Relaxed structures: R-3m Ge4As2Te7(0001) on I-42d CuInSe2(101)

8 cells of Ge4As2Te7(0001) on 3 of CuInSe2(101), with [10-10] along [11-1]; the film is strained by −1.0% and −4.3% in the plane and +2.8% along its normal. The learned potential PET-MAD placed the film on the substrate, for up to three pairs of terminations. DFT then relaxed up to 6 Å on each side of the interface, with the rest of the substrate held and the rest of the film rigid, and the same atoms of each slab alone.

The interface (16 As, 30 Cu, 32 Ge, 30 In, 60 Se and 56 Te atoms), relaxed in r2SCAN+rVV10:
224
Lattice="-2.893 6.4874 0 -14.4651 -6.4874 0 0 0 64" pbc="T T F"
Se -13.08 -0.687 7.763
Se -7.294 -0.687 7.763
Se -4.401 5.8 7.763
Se -15.65 -3.128 8.931
Se -9.864 -3.128 8.931
Se -6.971 3.359 8.931
In -14.028 1.174 9.139
In -8.242 1.174 9.139
In -2.456 1.174 9.139
In -11.549 -1.331 9.706
In -5.763 -1.331 9.706
In -2.87 5.156 9.706
Se -13.145 -5.708 10.667
Se -10.252 0.78 10.667
Se -4.466 0.78 10.667
Cu -14.609 -3.773 10.988
Cu -8.823 -3.773 10.988
Cu -5.93 2.715 10.988
Se -13.173 -1.92 11.701
Se -7.387 -1.92 11.701
Se -4.494 4.567 11.701
Cu -14.447 0.029 12.33
Cu -8.661 0.029 12.33
Cu -2.875 0.029 12.33
Se -13.031 1.921 12.858
Se -7.245 1.921 12.858
Se -1.458 1.921 12.858
In -11.572 -2.544 13.652
In -5.786 -2.544 13.652
In -2.893 3.944 13.652
Se -15.737 -0.599 14.3
Se -9.951 -0.599 14.3
Se -4.165 -0.599 14.3
In -14.465 -5.142 14.947
In -11.572 1.345 14.947
In -5.786 1.345 14.947
Se -13.019 -3.12 15.751
Se -7.233 -3.12 15.751
Se -4.34 3.368 15.751
Cu -14.465 -1.253 16.242
Cu -8.679 -1.253 16.242
Cu -2.893 -1.253 16.242
Se -13.193 0.691 16.889
Se -7.407 0.691 16.889
Se -1.621 0.691 16.889
Cu -11.572 -3.852 17.536
Cu -8.679 2.635 17.536
Cu -2.893 2.635 17.536
Se -15.912 -1.986 18.027
Se -10.126 -1.986 18.027
Se -7.233 4.502 18.027
In -14.465 -6.451 18.831
In -11.572 0.037 18.831
In -5.786 0.037 18.831
Se -12.844 -4.506 19.478
Se -9.951 1.981 19.478
Se -4.165 1.981 19.478
In -14.465 -2.562 20.126
In -8.679 -2.562 20.126
In -5.786 3.926 20.126
Se -13.019 -0.54 20.93
Se -7.233 -0.54 20.93
Se -1.447 -0.54 20.93
Cu -11.572 -5.16 21.421
Cu -8.679 1.327 21.421
Cu -2.893 1.327 21.421
Se -10.3 -3.216 22.068
Se -7.407 3.271 22.068
Se -1.621 3.271 22.068
Cu -11.572 -1.272 22.715
Cu -5.786 -1.272 22.715
Cu -2.893 5.216 22.715
Se -15.912 0.595 23.206
Se -10.126 0.595 23.206
Se -4.34 0.595 23.206
In -14.465 -3.87 24.01
In -8.679 -3.87 24.01
In -5.786 2.617 24.01
Se -12.844 -1.926 24.657
Se -7.058 -1.926 24.657
Se -4.165 4.561 24.657
In -14.465 0.018 25.305
In -8.679 0.018 25.305
In -2.893 0.018 25.305
Se -10.126 -4.447 26.108
Se -7.233 2.041 26.108
Se -1.447 2.041 26.108
Cu -11.572 -2.58 26.599
Cu -5.786 -2.58 26.599
Cu -2.893 3.907 26.599
Se -16.086 -0.636 27.247
Se -10.3 -0.636 27.247
Se -4.514 -0.636 27.247
Cu -14.461 -5.18 27.891
Cu -11.571 1.303 27.885
Cu -5.772 1.319 27.882
Se -13.022 -3.306 28.367
Se -10.141 3.18 28.355
Se -4.351 3.199 28.364
In -14.488 -1.318 29.191
In -8.686 -1.309 29.194
In -2.915 -1.302 29.204
Se -12.89 0.652 29.793
Se -7.127 0.684 29.769
Se -1.361 0.719 29.79
In -11.584 -3.853 30.48
In -8.76 2.62 30.497
In -3.011 2.627 30.535
Cu -14.131 -6.133 31.332
Se -4.335 -1.905 31.329
Se -16.003 -1.787 31.293
Cu -11.206 0.181 31.322
Cu -5.453 0.16 31.292
Se -10.077 -1.889 31.353
Se -12.978 -4.502 32.512
Se -10.107 1.841 32.51
Se -4.438 1.865 32.491
Cu -14.376 -2.668 32.715
Cu -8.929 -3.113 33.08
Cu -5.883 3.635 33.165
Te -10.6 -4.004 34.97
Te -14.021 -1.622 35.036
Te -3.444 -0.993 34.956
Te -14.449 -5.719 35.14
Te -7.206 -2.286 35.052
Te -10.404 -0.062 35.131
Te -6.849 1.716 35.055
Te -3.118 3.335 35.144
As -11.61 -1.932 36.636
As -11.37 2.15 36.639
As -7.713 3.817 36.629
As -15.336 -3.537 36.675
As -8.112 -0.292 36.683
As -15.035 0.461 36.697
As -4.574 1.514 36.669
As -4.135 5.403 36.659
Te -9.424 -2.184 38.53
Te -16.273 -1.345 38.528
Te -12.655 0.25 38.513
Te -5.46 3.467 38.503
Te -13.021 -3.846 38.606
Te -5.784 -0.55 38.566
Te -2.21 1.083 38.557
Te -9.043 1.89 38.64
Ge -14.333 -5.733 40.279
Ge -10.717 -4.112 40.279
Ge -7.101 -2.49 40.279
Ge -13.972 -1.679 40.279
Ge -3.485 -0.868 40.279
Ge -10.355 -0.057 40.279
Ge -6.739 1.565 40.279
Ge -3.123 3.187 40.279
Te -15.306 -3.558 42.11
Te -11.69 -1.936 42.11
Te -8.074 -0.314 42.11
Te -14.945 0.497 42.11
Te -4.457 1.308 42.11
Te -11.328 2.119 42.11
Te -7.712 3.74 42.11
Te -4.096 5.362 42.11
Ge -13.006 -3.838 43.879
Ge -9.39 -2.216 43.879
Ge -16.261 -1.405 43.879
Ge -5.774 -0.595 43.879
Ge -12.644 0.216 43.879
Ge -2.157 1.027 43.879
Ge -9.028 1.838 43.879
Ge -5.412 3.46 43.879
Te -14.339 -5.728 45.674
Te -10.722 -4.106 45.674
Te -7.106 -2.484 45.674
Te -13.977 -1.673 45.674
Te -3.49 -0.862 45.674
Te -10.361 -0.051 45.674
Te -6.744 1.571 45.674
Te -3.128 3.193 45.674
Ge -15.299 -3.56 47.492
Ge -11.682 -1.939 47.492
Ge -8.066 -0.317 47.492
Ge -14.937 0.494 47.492
Ge -4.45 1.305 47.492
Ge -11.321 2.116 47.492
Ge -7.704 3.738 47.492
Ge -4.088 5.36 47.492
Te -13.008 -3.842 49.242
Te -9.392 -2.221 49.242
Te -16.263 -1.41 49.242
Te -5.776 -0.599 49.242
Te -12.647 0.212 49.242
Te -2.159 1.023 49.242
Te -9.03 1.834 49.242
Te -5.414 3.456 49.242
Ge -14.333 -5.721 51.091
Ge -10.716 -4.1 51.091
Ge -7.1 -2.478 51.091
Ge -13.971 -1.667 51.091
Ge -3.484 -0.856 51.091
Ge -10.355 -0.045 51.091
Ge -6.739 1.577 51.091
Ge -3.122 3.199 51.091
Te -15.283 -3.605 52.793
Te -11.666 -1.983 52.793
Te -8.05 -0.362 52.793
Te -14.921 0.449 52.793
Te -4.434 1.26 52.793
Te -11.305 2.071 52.793
Te -7.688 3.693 52.793
Te -4.072 5.315 52.793
As -12.985 -3.871 54.673
As -9.369 -2.25 54.673
As -16.24 -1.439 54.673
As -5.752 -0.628 54.673
As -12.623 0.183 54.673
As -2.136 0.994 54.673
As -9.007 1.805 54.673
As -5.391 3.427 54.673
Te -14.294 -5.81 56.261
Te -10.678 -4.188 56.261
Te -7.062 -2.566 56.261
Te -13.933 -1.755 56.261
Te -3.445 -0.944 56.261
Te -10.316 -0.133 56.261
Te -6.7 1.488 56.261
Te -3.084 3.11 56.261

The strained slab of R-3m Ge4As2Te7(0001) alone (16 As, 32 Ge and 56 Te atoms), relaxed in r2SCAN+rVV10:
104
Lattice="-2.893 6.4874 0 -14.4651 -6.4874 0 0 0 34.56" pbc="T T F"
Te -14.39 -5.649 6.706
Te -10.774 -4.027 6.707
Te -7.157 -2.405 6.706
Te -14.028 -1.594 6.707
Te -3.541 -0.783 6.706
Te -10.412 0.027 6.707
Te -6.796 1.649 6.707
Te -3.179 3.271 6.706
As -15.332 -3.517 8.265
As -11.716 -1.896 8.266
As -8.099 -0.274 8.265
As -14.971 0.537 8.265
As -4.483 1.348 8.265
As -11.354 2.159 8.265
As -7.738 3.781 8.265
As -4.121 5.403 8.265
Te -13.045 -3.79 10.156
Te -9.429 -2.168 10.156
Te -16.3 -1.357 10.156
Te -5.813 -0.546 10.156
Te -12.684 0.265 10.156
Te -2.197 1.076 10.156
Te -9.068 1.887 10.156
Te -5.451 3.509 10.156
Ge -14.345 -5.726 11.88
Ge -10.728 -4.104 11.88
Ge -7.112 -2.482 11.88
Ge -13.983 -1.672 11.88
Ge -3.496 -0.861 11.88
Ge -10.367 -0.05 11.88
Ge -6.751 1.572 11.88
Ge -3.134 3.194 11.88
Te -15.318 -3.551 13.71
Te -11.701 -1.929 13.71
Te -8.085 -0.307 13.71
Te -14.956 0.504 13.71
Te -4.469 1.315 13.71
Te -11.34 2.126 13.71
Te -7.723 3.748 13.71
Te -4.107 5.369 13.71
Ge -13.017 -3.831 15.479
Ge -9.401 -2.209 15.479
Ge -16.272 -1.398 15.479
Ge -5.785 -0.587 15.479
Ge -12.656 0.224 15.479
Ge -2.169 1.034 15.479
Ge -9.039 1.845 15.479
Ge -5.423 3.467 15.479
Te -14.35 -5.721 17.275
Te -10.734 -4.099 17.275
Te -7.117 -2.477 17.275
Te -13.988 -1.666 17.275
Te -3.501 -0.855 17.275
Te -10.372 -0.044 17.275
Te -6.756 1.578 17.275
Te -3.139 3.2 17.275
Ge -15.31 -3.553 19.093
Ge -11.694 -1.932 19.093
Ge -8.077 -0.31 19.093
Ge -14.948 0.501 19.093
Ge -4.461 1.312 19.093
Ge -11.332 2.123 19.093
Ge -7.716 3.745 19.093
Ge -4.099 5.367 19.093
Te -13.02 -3.835 20.843
Te -9.403 -2.213 20.843
Te -16.274 -1.403 20.843
Te -5.787 -0.592 20.843
Te -12.658 0.219 20.843
Te -2.171 1.03 20.843
Te -9.042 1.841 20.843
Te -5.425 3.463 20.843
Ge -14.344 -5.714 22.692
Ge -10.728 -4.092 22.692
Ge -7.112 -2.471 22.692
Ge -13.982 -1.66 22.692
Ge -3.495 -0.849 22.692
Ge -10.366 -0.038 22.692
Ge -6.75 1.584 22.692
Ge -3.134 3.206 22.692
Te -15.294 -3.598 24.393
Te -11.678 -1.976 24.393
Te -8.061 -0.355 24.393
Te -14.932 0.456 24.393
Te -4.445 1.267 24.393
Te -11.316 2.078 24.393
Te -7.7 3.7 24.393
Te -4.083 5.322 24.393
As -12.996 -3.864 26.273
As -9.38 -2.243 26.273
As -16.251 -1.432 26.273
As -5.764 -0.621 26.273
As -12.634 0.19 26.273
As -2.147 1.001 26.273
As -9.018 1.812 26.273
As -5.402 3.434 26.273
Te -14.306 -5.803 27.861
Te -10.689 -4.181 27.861
Te -7.073 -2.559 27.861
Te -13.944 -1.748 27.861
Te -3.457 -0.937 27.861
Te -10.328 -0.126 27.861
Te -6.711 1.496 27.861
Te -3.095 3.117 27.861

The interface (16 As, 30 Cu, 32 Ge, 30 In, 60 Se and 56 Te atoms), relaxed in r2SCAN+rVV10:
224
Lattice="-2.893 6.4874 0 -14.4651 -6.4874 0 0 0 64" pbc="T T F"
Se -12.857 -4.429 7.692
Se -9.964 2.059 7.692
Se -4.178 2.059 7.692
Cu -14.464 -5.808 8.466
Cu -11.571 0.68 8.466
Cu -5.785 0.68 8.466
Cu -14.17 -3.112 9.061
Cu -8.384 -3.112 9.061
Cu -5.491 3.376 9.061
Se -13.161 -0.758 9.24
Se -7.375 -0.758 9.24
Se -4.482 5.729 9.24
In -11.69 -5.101 9.884
In -8.797 1.387 9.884
In -3.011 1.387 9.884
Se -15.82 -3.203 10.699
Se -10.034 -3.203 10.699
Se -7.141 3.284 10.699
In -11.594 -1.179 11.288
In -5.808 -1.179 11.288
In -2.915 5.309 11.288
Se -13.01 -5.686 12.09
Se -10.117 0.802 12.09
Se -4.331 0.802 12.09
Cu -14.465 -3.834 12.582
Cu -8.679 -3.834 12.582
Cu -5.786 2.654 12.582
Se -13.193 -1.889 13.23
Se -7.407 -1.889 13.23
Se -4.514 4.598 13.23
Cu -14.465 0.055 13.877
Cu -8.679 0.055 13.877
Cu -2.893 0.055 13.877
Se -13.019 1.922 14.368
Se -7.233 1.922 14.368
Se -1.447 1.921 14.368
In -11.572 -2.544 15.172
In -5.786 -2.544 15.172
In -2.893 3.944 15.172
Se -15.737 -0.599 15.819
Se -9.951 -0.599 15.819
Se -4.165 -0.599 15.819
In -14.465 -5.142 16.466
In -11.572 1.345 16.466
In -5.786 1.345 16.466
Se -13.019 -3.12 17.27
Se -7.233 -3.12 17.27
Se -4.34 3.368 17.27
Cu -14.465 -1.253 17.761
Cu -8.679 -1.253 17.761
Cu -2.893 -1.253 17.761
Se -13.193 0.691 18.409
Se -7.407 0.691 18.409
Se -1.621 0.691 18.409
Cu -11.572 -3.852 19.056
Cu -8.679 2.635 19.056
Cu -2.893 2.635 19.056
Se -15.912 -1.986 19.547
Se -10.126 -1.986 19.547
Se -7.233 4.502 19.547
In -14.465 -6.451 20.351
In -11.572 0.037 20.351
In -5.786 0.037 20.351
Se -12.844 -4.506 20.998
Se -9.951 1.981 20.998
Se -4.165 1.981 20.998
In -14.465 -2.562 21.645
In -8.679 -2.562 21.645
In -5.786 3.926 21.645
Se -13.019 -0.54 22.449
Se -7.233 -0.54 22.449
Se -1.447 -0.54 22.449
Cu -11.572 -5.16 22.94
Cu -8.679 1.327 22.94
Cu -2.893 1.327 22.94
Se -10.3 -3.216 23.587
Se -7.407 3.271 23.587
Se -1.621 3.271 23.587
Cu -11.572 -1.272 24.235
Cu -5.786 -1.272 24.235
Cu -2.893 5.216 24.235
Se -15.912 0.595 24.726
Se -10.126 0.595 24.726
Se -4.34 0.595 24.726
In -14.465 -3.87 25.529
In -8.679 -3.87 25.529
In -5.786 2.617 25.529
Se -12.844 -1.926 26.177
Se -7.058 -1.926 26.177
Se -4.165 4.561 26.177
In -14.465 0.018 26.824
In -8.679 0.018 26.824
In -2.893 0.018 26.824
Se -10.125 -4.44 27.622
Se -7.232 2.043 27.645
Se -1.471 2.029 27.623
Cu -5.795 -2.574 28.149
Cu -11.551 -2.541 28.135
Cu -2.973 3.856 28.177
Se -16.064 -0.709 28.735
Se -10.322 -0.562 28.741
Se -4.511 -0.613 28.761
Cu -14.628 -5.403 29.41
Cu -5.899 1.258 29.512
Cu -11.656 1.369 29.512
Se -13.147 -3.473 29.696
Se -7.307 -3.219 29.921
Se -4.371 3.107 30.001
In -14.334 -1.326 30.611
In -2.838 -1.233 30.694
In -8.669 -1.092 30.716
In -11.028 -3.881 31.041
Se -12.67 0.449 31.489
Se -1.137 0.551 31.501
Se -7.121 0.798 31.536
In -2.597 2.633 31.878
In -8.645 2.846 31.992
Se -10.265 -2.001 32.517
Se -15.79 -1.788 32.645
Se -4.573 -1.436 32.56
Te -9.175 3.341 34.965
Te -13.039 -2.221 35.132
Te -5.841 1.045 35.15
Te -2.341 2.586 35.062
Te -5.377 5.073 35.118
Te -9.442 -0.491 35.223
Te -16.328 0.341 35.16
Te -12.737 1.829 35.155
As -3.531 0.772 36.643
As -14.259 -4.103 36.733
As -10.778 -2.449 36.72
As -14.006 -0.027 36.7
As -10.425 1.612 36.651
As -6.687 3.191 36.652
As -3.217 4.902 36.742
As -7.216 -0.697 36.813
Te -4.507 2.908 38.545
Te -12.108 -4.391 38.569
Te -11.739 -0.349 38.644
Te -1.236 0.445 38.608
Te -8.103 1.27 38.581
Te -8.481 -2.763 38.664
Te -15.34 -1.973 38.719
Te -4.864 -1.185 38.679
Ge -13.034 -2.274 40.344
Ge -9.418 -0.652 40.344
Ge -16.289 0.159 40.344
Ge -5.801 0.97 40.344
Ge -12.672 1.781 40.344
Ge -2.185 2.592 40.344
Ge -9.056 3.403 40.344
Ge -5.44 5.024 40.344
Te -14.368 -4.153 42.174
Te -10.752 -2.531 42.174
Te -7.136 -0.909 42.174
Te -14.007 -0.098 42.174
Te -3.52 0.713 42.174
Te -10.39 1.523 42.174
Te -6.774 3.145 42.174
Te -3.158 4.767 42.174
Ge -12.068 -4.433 43.944
Ge -8.452 -2.812 43.944
Ge -15.323 -2.001 43.944
Ge -4.836 -1.19 43.944
Ge -11.707 -0.379 43.944
Ge -1.219 0.432 43.944
Ge -8.09 1.243 43.944
Ge -4.474 2.865 43.944
Te -13.039 -2.268 45.739
Te -9.423 -0.646 45.739
Te -16.294 0.165 45.739
Te -5.807 0.976 45.739
Te -12.678 1.786 45.739
Te -2.19 2.597 45.739
Te -9.061 3.408 45.739
Te -5.445 5.03 45.739
Ge -14.361 -4.156 47.557
Ge -10.744 -2.534 47.557
Ge -7.128 -0.912 47.557
Ge -13.999 -0.101 47.557
Ge -3.512 0.71 47.557
Ge -10.383 1.521 47.557
Ge -6.767 3.143 47.557
Ge -3.15 4.765 47.557
Te -12.07 -4.438 49.307
Te -8.454 -2.816 49.307
Te -15.325 -2.005 49.307
Te -4.838 -1.194 49.307
Te -11.709 -0.383 49.307
Te -1.222 0.428 49.307
Te -8.092 1.239 49.307
Te -4.476 2.861 49.307
Ge -13.033 -2.262 51.156
Ge -9.417 -0.64 51.156
Ge -16.288 0.171 51.156
Ge -5.801 0.982 51.156
Ge -12.672 1.793 51.156
Ge -2.184 2.604 51.156
Ge -9.055 3.414 51.156
Ge -5.439 5.036 51.156
Te -14.345 -4.2 52.858
Te -10.728 -2.579 52.858
Te -7.112 -0.957 52.858
Te -13.983 -0.146 52.858
Te -3.496 0.665 52.858
Te -10.367 1.476 52.858
Te -6.751 3.098 52.858
Te -3.134 4.72 52.858
As -12.047 -4.467 54.737
As -8.431 -2.845 54.737
As -15.302 -2.034 54.737
As -4.815 -1.223 54.737
As -11.685 -0.412 54.737
As -1.198 0.399 54.737
As -8.069 1.21 54.737
As -4.453 2.832 54.737
Te -12.995 -2.35 56.325
Te -9.378 -0.729 56.325
Te -16.249 0.082 56.325
Te -5.762 0.893 56.325
Te -12.633 1.704 56.325
Te -2.146 2.515 56.325
Te -9.017 3.326 56.325
Te -5.401 4.948 56.325
